Relaxed crystal structures

FeCo3C2 (Pm), relaxed in r2SCAN:
{"group": "Pm", "cell": {"a": 4.539, "b": 2.853, "c": 4.269, "beta": 88.64}, "sites": [["Fe", "1a", 0.347, 0, 0.255], ["Co", "1a", 0.6562, 0, 0.7488], ["Co", "1b", 0.8474, 0.5, 0.2449], ["Co", "1b", 0.1533, 0.5, 0.7649], ["C", "1a", 0.9863, 0, 0.0093], ["C", "1b", 0.5053, 0.5, 0.5112]]}

CrFeCo2 (Ama2), relaxed in r2SCAN:
{"group": "Ama2", "cell": {"a": 4.156, "b": 8.698, "c": 5.082}, "sites": [["Cr", "4b", 0.25, 0.3368, 0], ["Co", "4b", 0.25, 0.8422, -0.0034], ["Fe", "4b", 0.25, 0.0907, 0.241], ["Co", "4b", 0.25, 0.0811, 0.7585]]}
